Relaxed structures: P4/nmm PrOBr(001) on F-43m BN(100)

4 cells of PrOBr(001) on 10 of BN(100), with [010] along [02-1]; the film is strained by −1.6% and −1.6% in the plane and +2.8% along its normal. The learned potential PET-MAD placed the film on the substrate, for up to three pairs of terminations. DFT then relaxed up to 6 Å on each side of the interface, with the rest of the substrate held and the rest of the film rigid, and the same atoms of each slab alone.

The interface (80 B, 24 Br, 80 N, 24 O and 24 Pr atoms), relaxed in r2SCAN+rVV10:
232
Lattice="-2.5531 7.6592 0 -7.6592 -2.5531 0 0 0 50.4" pbc="T T F"
B -5.109 0.002 6.721
B -0.003 0.002 6.721
B -7.662 2.555 6.721
B -2.556 2.555 6.721
B -5.109 5.108 6.721
N -7.661 -1.284 7.105
N -5.107 -1.267 7.102
N -7.66 1.286 7.102
N -5.107 1.27 7.105
N -2.554 1.286 7.102
N -7.661 3.823 7.105
N -5.107 3.839 7.102
N -2.554 3.823 7.105
N -5.107 6.376 7.105
N -2.554 6.392 7.102
B -6.383 -1.276 8.009
B -3.828 -1.276 8.01
B -6.382 1.277 8.01
B -3.83 1.277 8.009
B -1.276 1.277 8.01
B -8.935 3.831 8.01
B -6.383 3.83 8.009
B -3.828 3.83 8.01
B -1.277 3.83 8.009
B -3.83 6.383 8.009
N -6.395 0 8.916
N -3.817 0 8.917
N -1.289 0 8.916
N -8.948 2.553 8.916
N -6.37 2.553 8.917
N -3.842 2.553 8.916
N -1.264 2.553 8.917
N -8.923 5.106 8.917
N -6.395 5.106 8.916
N -3.817 5.106 8.917
B -7.658 0.001 9.824
B -5.106 0 9.823
B -2.552 0.001 9.824
B 0 0 9.823
B -7.659 2.553 9.823
B -5.105 2.554 9.824
B -2.553 2.553 9.823
B -7.658 5.107 9.824
B -5.106 5.106 9.823
B -2.552 5.107 9.824
N -7.659 -1.276 10.713
N -5.106 -1.276 10.713
N -7.659 1.276 10.713
N -5.106 1.277 10.713
N -2.553 1.276 10.713
N -7.659 3.83 10.713
N -5.106 3.83 10.713
N -2.553 3.83 10.713
N -5.106 6.383 10.713
N -2.553 6.383 10.713
B -6.383 -1.276 11.616
B -3.83 -1.276 11.616
B -6.383 1.276 11.616
B -3.83 1.276 11.616
B -1.276 1.277 11.616
B -8.936 3.83 11.616
B -6.383 3.83 11.616
B -3.83 3.83 11.616
B -1.276 3.83 11.616
B -3.83 6.383 11.616
N -6.383 0 12.519
N -3.83 0 12.519
N -1.276 0 12.519
N -8.936 2.553 12.519
N -6.383 2.553 12.519
N -3.83 2.553 12.519
N -1.276 2.553 12.519
N -8.936 5.106 12.519
N -6.383 5.106 12.519
N -3.83 5.106 12.519
B -7.659 0 13.421
B -5.106 0 13.421
B -2.553 0 13.421
B 0 0 13.421
B -7.659 2.553 13.421
B -5.106 2.553 13.421
B -2.553 2.553 13.421
B -7.659 5.106 13.421
B -5.106 5.106 13.421
B -2.553 5.106 13.421
N -7.659 -1.276 14.324
N -5.106 -1.276 14.324
N -7.659 1.276 14.324
N -5.106 1.277 14.324
N -2.553 1.276 14.324
N -7.659 3.83 14.324
N -5.106 3.83 14.324
N -2.553 3.83 14.324
N -5.106 6.383 14.324
N -2.553 6.383 14.324
B -6.383 -1.276 15.226
B -3.83 -1.276 15.226
B -6.383 1.276 15.226
B -3.83 1.276 15.226
B -1.276 1.277 15.226
B -8.936 3.83 15.226
B -6.383 3.83 15.226
B -3.83 3.83 15.226
B -1.276 3.83 15.226
B -3.83 6.383 15.226
N -6.383 0 16.129
N -3.83 0 16.129
N -1.276 0 16.129
N -8.936 2.553 16.129
N -6.383 2.553 16.129
N -3.83 2.553 16.129
N -1.276 2.553 16.129
N -8.936 5.106 16.129
N -6.383 5.106 16.129
N -3.83 5.106 16.129
B -7.659 0 17.032
B -5.107 0.001 17.027
B -2.553 0.002 17.031
B 0 0 17.028
B -7.659 2.555 17.028
B -5.107 2.552 17.032
B -2.553 2.553 17.027
B -7.659 5.108 17.032
B -5.106 5.106 17.028
B -2.553 5.106 17.031
N -7.66 -1.292 17.933
N -5.106 -1.258 17.933
N -7.658 1.292 17.933
N -5.108 1.261 17.935
N -2.553 1.29 17.931
N -7.661 3.815 17.933
N -5.105 3.844 17.932
N -2.554 3.816 17.931
N -5.104 6.37 17.933
N -2.553 6.397 17.934
B -6.384 -1.277 18.847
B -3.829 -1.276 18.844
B -3.829 1.279 18.844
B -1.278 1.282 18.845
B -8.936 3.828 18.846
B -6.381 3.826 18.845
B -3.829 3.827 18.846
B -1.276 3.83 18.844
B -3.829 6.38 18.849
B -6.384 1.278 18.853
N -3.84 2.556 19.741
N -1.267 2.554 19.742
N -8.925 5.106 19.745
N -6.399 5.104 19.743
N -6.404 -0.002 19.759
N -3.821 0.001 19.751
N -1.291 0.001 19.754
N -8.942 2.552 19.755
N -6.365 2.555 19.761
N -3.811 5.104 19.76
B -2.558 -0.002 20.15
B -7.662 5.105 20.143
B -7.668 0.008 20.167
B -5.099 2.55 20.168
B -2.546 5.108 20.155
Br -8.279 0.686 23.095
Br -4.493 1.966 23.096
Br -9.585 4.492 23.099
Br -5.736 5.82 23.097
Pr -5.745 -0.589 24.698
Pr -1.913 0.682 24.702
Pr -7.025 3.242 24.699
Pr -3.197 4.524 24.702
O -7.66 -1.228 25.914
O -3.832 0.052 25.915
O -6.385 1.326 25.915
O -8.938 2.601 25.916
O -2.555 2.603 25.907
O -5.11 3.881 25.913
O -7.661 5.156 25.914
O -3.832 6.432 25.923
Pr -8.3 0.687 27.129
Pr -4.47 1.966 27.129
Pr -9.574 4.517 27.133
Pr -5.749 5.795 27.133
Br -5.746 -0.589 28.662
Br -1.917 0.688 28.662
Br -7.023 3.241 28.662
Br -3.193 4.518 28.662
Br -8.3 0.688 30.755
Br -4.47 1.965 30.755
Br -9.576 4.518 30.755
Br -5.747 5.795 30.755
Pr -5.747 -0.588 32.278
Pr -1.917 0.689 32.278
Pr -7.024 3.242 32.278
Pr -3.194 4.518 32.278
O -7.662 -1.226 33.494
O -3.833 0.05 33.494
O -6.385 1.327 33.495
O -8.939 2.603 33.494
O -2.555 2.603 33.495
O -5.109 3.88 33.494
O -7.661 5.157 33.495
O -3.832 6.433 33.495
Pr -8.299 0.689 34.709
Pr -4.469 1.966 34.709
Pr -9.575 4.519 34.709
Pr -5.746 5.795 34.709
Br -5.746 -0.589 36.234
Br -1.917 0.688 36.234
Br -7.023 3.241 36.234
Br -3.193 4.518 36.234
Br -8.3 0.688 38.326
Br -4.47 1.965 38.326
Br -9.576 4.518 38.326
Br -5.747 5.795 38.326
Pr -5.746 -0.586 39.864
Pr -1.916 0.691 39.864
Pr -7.022 3.244 39.864
Pr -3.193 4.52 39.864
O -7.656 -1.225 41.109
O -3.827 0.051 41.109
O -6.38 1.327 41.111
O -8.933 2.604 41.109
O -2.55 2.604 41.111
O -5.103 3.881 41.109
O -7.656 5.157 41.111
O -3.827 6.433 41.111
Pr -8.295 0.69 42.351
Pr -4.466 1.966 42.351
Pr -9.572 4.52 42.351
Pr -5.742 5.796 42.351
Br -5.745 -0.588 43.98
Br -1.916 0.689 43.98
Br -7.022 3.242 43.98
Br -3.192 4.518 43.98

The strained slab of P4/nmm PrOBr(001) alone (24 Br, 24 O and 24 Pr atoms), relaxed in r2SCAN+rVV10:
72
Lattice="-2.5531 7.6592 0 -7.6592 -2.5531 0 0 0 34.56" pbc="T T F"
Br -8.297 0.687 6.866
Br -4.468 1.963 6.866
Br -9.574 4.516 6.866
Br -5.744 5.792 6.866
Pr -5.744 -0.59 8.486
Pr -1.915 0.687 8.486
Pr -7.021 3.24 8.486
Pr -3.191 4.516 8.486
O -7.659 -1.228 9.7
O -3.829 0.049 9.7
O -6.383 1.325 9.7
O -8.936 2.602 9.7
O -2.553 2.602 9.7
O -5.106 3.878 9.7
O -7.659 5.155 9.7
O -3.83 6.431 9.7
Pr -8.297 0.687 10.918
Pr -4.468 1.963 10.918
Pr -9.574 4.516 10.918
Pr -5.744 5.793 10.918
Br -5.745 -0.59 12.45
Br -1.915 0.686 12.45
Br -7.021 3.24 12.45
Br -3.191 4.516 12.45
Br -8.298 0.687 14.542
Br -4.468 1.963 14.542
Br -9.574 4.516 14.542
Br -5.745 5.793 14.542
Pr -5.745 -0.589 16.066
Pr -1.915 0.687 16.066
Pr -7.022 3.24 16.066
Pr -3.192 4.517 16.066
O -7.66 -1.228 17.282
O -3.831 0.048 17.282
O -6.383 1.325 17.283
O -8.937 2.602 17.282
O -2.553 2.602 17.283
O -5.107 3.878 17.282
O -7.659 5.155 17.283
O -3.83 6.431 17.283
Pr -8.297 0.688 18.497
Pr -4.467 1.964 18.497
Pr -9.574 4.517 18.497
Pr -5.744 5.794 18.497
Br -5.745 -0.59 20.021
Br -1.915 0.686 20.021
Br -7.021 3.24 20.021
Br -3.191 4.516 20.021
Br -8.298 0.687 22.114
Br -4.468 1.963 22.114
Br -9.574 4.516 22.114
Br -5.745 5.793 22.114
Pr -5.744 -0.588 23.652
Pr -1.914 0.689 23.652
Pr -7.021 3.242 23.652
Pr -3.191 4.519 23.652
O -7.654 -1.227 24.896
O -3.825 0.05 24.896
O -6.378 1.325 24.899
O -8.931 2.603 24.896
O -2.548 2.602 24.899
O -5.101 3.879 24.896
O -7.654 5.155 24.899
O -3.825 6.432 24.899
Pr -8.293 0.688 26.139
Pr -4.464 1.965 26.139
Pr -9.57 4.518 26.139
Pr -5.74 5.795 26.139
Br -5.743 -0.589 27.768
Br -1.914 0.687 27.768
Br -7.02 3.24 27.768
Br -3.19 4.517 27.768
